Relaxed structures from a DFT study of the ligand transfer F* + HBr → Br* + HF, which hands Br to a top Al atom (originally bonded to 5 F) on α-AlF3(01-12) at its fivefold site

They can include metastable forms and reference structures, such as a clean host or a free molecule. Learned potentials proposed many of the starting structures, and made any amorphous part.

A slab (Al48BrF143), relaxed in r2SCAN+rVV10 with the first 56 atoms held:
192
Lattice="13.872 0 0 0.5614 13.8607 0 0 0 30" pbc="T T F"
F 6.68 0.451 6
F 13.616 0.451 6.001
F 3.353 3.916 6
F 10.285 3.914 6.001
F 6.958 7.379 6.001
F 13.898 7.383 6
F 3.633 10.847 6
F 10.57 10.849 6
F 1.965 0.369 7.363
F 8.901 0.369 7.363
F 3.991 1.794 7.396
F 10.927 1.794 7.397
F 5.574 3.834 7.363
F 12.509 3.834 7.362
F 0.663 5.26 7.395
F 7.6 5.259 7.396
F 2.246 7.3 7.363
F 9.181 7.299 7.362
F 4.272 8.725 7.396
F 11.207 8.725 7.395
F 5.854 10.765 7.363
F 12.791 10.765 7.363
F 0.944 12.19 7.396
F 7.88 12.19 7.396
Al 0.153 0.141 7.579
Al 7.089 0.141 7.579
Al 3.762 3.606 7.579
Al 10.697 3.606 7.58
Al 0.434 7.072 7.579
Al 7.37 7.071 7.579
Al 4.042 10.536 7.579
Al 10.978 10.537 7.579
Al 3.605 0.18 7.966
Al 10.541 0.18 7.967
Al 0.277 3.646 7.966
Al 7.214 3.645 7.967
Al 3.886 7.111 7.966
Al 10.822 7.111 7.965
Al 0.559 10.576 7.966
Al 7.494 10.576 7.966
F 6.93 1.913 8.076
F 13.866 1.913 8.076
F 2.002 3.298 8.083
F 8.938 3.297 8.086
F 3.603 5.378 8.076
F 10.539 5.378 8.075
F 5.611 6.763 8.085
F 12.546 6.763 8.082
F 7.211 8.843 8.075
F 14.147 8.843 8.077
F 2.283 10.227 8.084
F 9.219 10.228 8.083
F 3.883 12.308 8.076
F 10.819 12.308 8.077
F 5.891 13.693 8.084
F 12.827 13.693 8.084
F 4.118 3.358 9.434
F 0.81 6.807 9.424
F 7.749 6.806 9.425
F 4.42 10.268 9.419
F 11.357 10.27 9.421
F 1.088 13.739 9.427
F 8.042 13.724 9.409
F 11.073 3.353 9.45
F 3.284 0.602 9.609
F 10.235 0.606 9.618
F 6.934 4.081 9.611
F 13.833 4.057 9.624
F 3.576 7.522 9.618
F 10.505 7.52 9.617
F 7.178 10.988 9.615
F 14.114 11.001 9.616
F 5.466 0.592 10.843
F 12.394 0.598 10.899
F 0.67 2.02 10.897
F 7.639 2.007 10.876
F 2.122 4.069 10.881
F 9.082 4.067 10.915
F 4.283 5.476 10.934
F 11.207 5.475 10.946
F 5.739 7.525 10.878
F 12.668 7.528 10.866
F 7.875 8.936 10.902
F 0.942 8.951 10.889
F 2.406 11 10.871
F 9.342 10.989 10.874
F 4.563 12.41 10.861
F 11.497 12.413 10.879
Al 0.28 0.28 11.145
Al 7.213 0.267 11.114
Al 0.549 7.208 11.142
Al 7.483 7.195 11.144
Al 4.157 10.677 11.134
Al 11.096 10.677 11.135
Al 3.87 3.735 11.184
Al 10.824 3.735 11.188
Al 3.751 0.277 11.334
Al 7.359 3.733 11.34
Al 10.957 7.218 11.349
Al 7.627 10.668 11.348
Al 10.679 0.278 11.356
Al 0.426 3.749 11.374
Al 4.021 7.212 11.356
Al 0.695 10.681 11.353
F 5.613 3.348 11.523
F 3.483 2.023 11.602
F 10.43 2.036 11.63
F 7.111 5.493 11.611
F 14.033 5.512 11.62
F 2.265 6.894 11.613
F 9.202 6.892 11.617
F 3.766 8.984 11.599
F 10.704 8.982 11.604
F 5.873 10.352 11.613
F 12.812 10.356 11.614
F 7.381 12.431 11.599
F 14.316 12.443 11.619
F 2.558 13.801 11.606
F 9.488 13.802 11.604
F 12.541 3.424 11.652
F 6.908 0.724 12.839
F 13.852 0.756 12.879
F 3.51 4.14 12.91
F 7.165 7.617 12.903
F 14.092 7.671 12.877
F 3.85 11.164 12.867
F 10.785 11.152 12.869
F 4.179 -0.001 13.041
F 10.512 4.155 12.978
F 11.026 0.006 13.088
F 0.817 3.493 13.105
F 7.831 3.498 13.08
F 4.428 7.003 13.067
F 11.352 6.984 13.064
F 1.091 10.418 13.073
F 8.014 10.38 13.065
F 5.717 4.39 13.713
F 2.163 0.658 14.344
F 4.392 2.167 14.321
F 2.379 7.617 14.343
F 8.179 12.525 14.321
F 11.151 2.135 14.411
F 9.287 7.484 14.402
F 4.529 9.128 14.402
F 11.465 9.093 14.388
F 12.946 11.041 14.404
F 6.01 11.051 14.422
F 1.246 12.559 14.418
Al 0.421 0.435 14.52
Al 7.294 0.383 14.485
F 9.021 0.65 14.545
F 0.948 5.632 14.467
Al 0.65 7.368 14.526
Al 11.204 10.829 14.515
Al 4.259 10.863 14.52
Al 4.166 3.932 14.591
Al 10.994 3.881 14.635
F 12.726 4.041 14.562
Al 7.545 7.376 14.567
F 7.686 5.596 14.705
Al 7.078 3.866 14.751
Al 10.839 0.392 14.938
Al 3.918 0.454 14.861
F 7.004 2.069 14.943
Al 4.114 7.393 14.894
Al 11.092 7.363 14.89
Al 0.84 10.814 14.915
Al 7.781 10.816 14.894
Al 0.688 3.859 14.97
F 5.699 0.03 15.096
F 12.648 0.12 15.061
F 2.489 3.574 15.13
F 3.877 5.611 15.07
F 10.861 5.579 15.067
F 12.894 7.073 15.111
F 0.535 9.017 15.136
F 2.638 10.529 15.109
F 9.578 10.503 15.086
F 4.137 12.506 15.116
F 11.082 12.462 15.14
F 0.346 2.055 15.178
F 5.914 7.147 15.161
F 7.494 9.024 15.154
F 5.63 3.879 15.881
Br 9.142 3.545 16.193
F 3.622 0.904 16.431
F 10.638 0.766 16.543
F 3.76 7.814 16.465
F 10.745 7.788 16.46
F 0.525 11.242 16.489
F 7.515 11.292 16.465
F 0.418 4.262 16.559
